Relaxed structures from a DFT study of Ga on W's site in W (Im-3m)

They can include metastable forms and reference structures, such as a clean host or a free molecule. Learned potentials proposed many of the starting structures, and made any amorphous part.

A periodic cell (GaW215), relaxed in r2SCAN:
216
Lattice="-9.507 9.507 9.507 9.507 -9.507 9.507 9.507 9.507 -9.507" pbc="T T T"
W 7.907 7.907 -7.907
W 6.34 6.34 -6.34
W 9.507 6.336 -6.336
W 6.336 9.507 -6.336
W 4.753 4.753 -4.753
W 7.923 4.756 -4.756
W 11.091 4.756 -4.756
W 4.756 7.923 -4.756
W 4.756 11.091 -4.756
W 7.923 7.923 -4.749
W 3.167 3.167 -3.167
W 6.335 3.168 -3.168
W 9.507 3.168 -3.168
W 12.679 3.168 -3.168
W 3.168 6.335 -3.168
W 6.339 6.339 -3.172
W 9.507 6.338 -3.169
W 3.168 9.507 -3.168
W 6.338 9.507 -3.169
W 3.168 12.679 -3.168
W 1.6 1.6 -1.6
W 4.758 1.584 -1.584
W 7.922 1.584 -1.584
W 11.091 1.584 -1.584
W 14.256 1.584 -1.584
W 1.584 4.758 -1.584
W 4.751 4.751 -1.584
W 7.922 4.753 -1.585
W 11.092 4.753 -1.585
W 1.584 7.922 -1.584
W 4.753 7.922 -1.585
W 7.923 7.923 -1.585
W 1.584 11.091 -1.584
W 4.753 11.092 -1.585
W 1.584 14.256 -1.584
Ga 0 0 0
W 3.135 0 0
W 6.327 0 0
W 9.507 0 0
W 12.687 0 0
W 15.879 0 0
W 0 3.135 0
W 3.171 3.171 0
W 6.338 3.169 0
W 9.507 3.169 0
W 12.676 3.169 0
W 0 6.327 0
W 3.169 6.338 0
W 6.338 6.338 0
W 9.507 6.338 0
W 0 9.507 0
W 3.169 9.507 0
W 6.338 9.507 0
W 0 12.687 0
W 3.169 12.676 0
W 0 15.879 0
W 1.6 -1.6 1.6
W 4.758 -1.584 1.584
W 7.922 -1.584 1.584
W 11.091 -1.584 1.584
W 14.256 -1.584 1.584
W -1.6 1.6 1.6
W 1.6 1.6 1.6
W 4.758 1.584 1.584
W 7.922 1.584 1.584
W 11.091 1.584 1.584
W 14.256 1.584 1.584
W -1.584 4.758 1.584
W 1.584 4.758 1.584
W 4.751 4.751 1.584
W 7.922 4.753 1.585
W 11.092 4.753 1.585
W -1.584 7.922 1.584
W 1.584 7.922 1.584
W 4.753 7.922 1.585
W 7.923 7.923 1.585
W -1.584 11.091 1.584
W 1.584 11.091 1.584
W 4.753 11.092 1.585
W -1.584 14.256 1.584
W 1.584 14.256 1.584
W 0 0 3.135
W 3.167 -3.167 3.167
W 6.335 -3.168 3.168
W 9.507 -3.168 3.168
W 12.679 -3.168 3.168
W 3.171 0 3.171
W 6.338 0 3.169
W 9.507 0 3.169
W 12.676 0 3.169
W -3.167 3.167 3.167
W 0 3.171 3.171
W 3.167 3.167 3.167
W 6.335 3.168 3.168
W 9.507 3.168 3.168
W 12.679 3.168 3.168
W -3.168 6.335 3.168
W 0 6.338 3.169
W 3.168 6.335 3.168
W 6.339 6.339 3.172
W 9.507 6.338 3.169
W -3.168 9.507 3.168
W 0 9.507 3.169
W 3.168 9.507 3.168
W 6.338 9.507 3.169
W -3.168 12.679 3.168
W 0 12.676 3.169
W 3.168 12.679 3.168
W 7.923 7.923 4.749
W 4.753 -4.753 4.753
W 7.923 -4.756 4.756
W 11.091 -4.756 4.756
W 1.584 -1.584 4.758
W 4.751 -1.584 4.751
W 7.922 -1.585 4.753
W 11.092 -1.585 4.753
W -1.584 1.584 4.758
W 1.584 1.584 4.758
W 4.751 1.584 4.751
W 7.922 1.585 4.753
W 11.092 1.585 4.753
W -4.753 4.753 4.753
W -1.584 4.751 4.751
W 1.584 4.751 4.751
W 4.753 4.753 4.753
W 7.923 4.756 4.756
W 11.091 4.756 4.756
W -4.756 7.923 4.756
W -1.585 7.922 4.753
W 1.585 7.922 4.753
W 4.756 7.923 4.756
W -4.756 11.091 4.756
W -1.585 11.092 4.753
W 1.585 11.092 4.753
W 4.756 11.091 4.756
W 6.34 -6.34 6.34
W 9.507 -6.336 6.336
W 3.168 -3.168 6.335
W 6.339 -3.172 6.339
W 9.507 -3.169 6.338
W 0 0 6.327
W 3.169 0 6.338
W 6.338 0 6.338
W 9.507 0 6.338
W -3.168 3.168 6.335
W 0 3.169 6.338
W 3.168 3.168 6.335
W 6.339 3.172 6.339
W 9.507 3.169 6.338
W -6.34 6.34 6.34
W -3.172 6.339 6.339
W 0 6.338 6.338
W 3.172 6.339 6.339
W 6.34 6.34 6.34
W 9.507 6.336 6.336
W -6.336 9.507 6.336
W -3.169 9.507 6.338
W 0 9.507 6.338
W 3.169 9.507 6.338
W 6.336 9.507 6.336
W 7.907 -7.907 7.907
W 4.756 -4.756 7.923
W 7.923 -4.749 7.923
W 1.584 -1.584 7.922
W 4.753 -1.585 7.922
W 7.923 -1.585 7.923
W -1.584 1.584 7.922
W 1.584 1.584 7.922
W 4.753 1.585 7.922
W 7.923 1.585 7.923
W 7.923 4.749 7.923
W -4.756 4.756 7.923
W -1.585 4.753 7.922
W 1.585 4.753 7.922
W 4.756 4.756 7.923
W -7.907 7.907 7.907
W -4.749 7.923 7.923
W -1.585 7.923 7.923
W 1.585 7.923 7.923
W 4.749 7.923 7.923
W 7.907 7.907 7.907
W 6.336 -6.336 9.507
W 3.168 -3.168 9.507
W 6.338 -3.169 9.507
W 0 0 9.507
W 3.169 0 9.507
W 6.338 0 9.507
W -3.168 3.168 9.507
W 0 3.169 9.507
W 3.168 3.168 9.507
W 6.338 3.169 9.507
W -6.336 6.336 9.507
W -3.169 6.338 9.507
W 0 6.338 9.507
W 3.169 6.338 9.507
W 6.336 6.336 9.507
W 4.756 -4.756 11.091
W 1.584 -1.584 11.091
W 4.753 -1.585 11.092
W -1.584 1.584 11.091
W 1.584 1.584 11.091
W 4.753 1.585 11.092
W -4.756 4.756 11.091
W -1.585 4.753 11.092
W 1.585 4.753 11.092
W 4.756 4.756 11.091
W 3.168 -3.168 12.679
W 0 0 12.687
W 3.169 0 12.676
W -3.168 3.168 12.679
W 0 3.169 12.676
W 3.168 3.168 12.679
W 1.584 -1.584 14.256
W -1.584 1.584 14.256
W 1.584 1.584 14.256
W 0 0 15.879
